Relaxed structures: F-43m TaRuSb(110) on F-43m BP(110)

1 cell of TaRuSb(110) on 2 of BP(110), with [1-10] along [001]; the film is strained by +4.3% and +4.3% in the plane and −4.2% along its normal. The learned potential PET-MAD placed the film on the substrate, for up to three pairs of terminations. DFT then relaxed up to 6 Å on each side of the interface, with the rest of the substrate held and the rest of the film rigid, and the same atoms of each slab alone.

The strained slab of F-43m TaRuSb(110) alone (11 Ru, 11 Sb and 11 Ta atoms), relaxed in r2SCAN+rVV10:
33
Lattice="0 4.527 0 -6.4021 0 0 0 0 34.56" pbc="T T F"
Sb -5.787 1.284 6.705
Ta -2.558 1.284 7.041
Ru -4.033 3.547 7.027
Ta -5.655 3.548 8.887
Ru -0.961 1.284 8.953
Sb -2.388 3.548 9.023
Sb -5.624 1.284 11.024
Ta -2.531 1.284 11.066
Ru -4.111 3.548 11.061
Ru -0.909 1.284 13.123
Ta -5.706 3.548 13.127
Sb -2.419 3.547 13.121
Sb -5.62 1.283 15.201
Ta -2.505 1.285 15.206
Ru -4.11 3.548 15.203
Ru -0.909 1.284 17.282
Ta -5.706 3.548 17.286
Sb -2.419 3.547 17.28
Sb -5.62 1.283 19.36
Ta -2.505 1.285 19.365
Ru -4.11 3.548 19.362
Ru -0.909 1.284 21.441
Ta -5.706 3.548 21.445
Sb -2.419 3.547 21.439
Sb -5.624 1.284 23.537
Ta -2.516 1.285 23.486
Ru -4.114 3.547 23.496
Sb -2.376 3.549 25.509
Ru -0.956 1.286 25.593
Ta -5.676 3.549 25.649
Ta -2.576 1.286 27.495
Ru -4.013 3.55 27.49
Sb -5.642 1.286 27.762
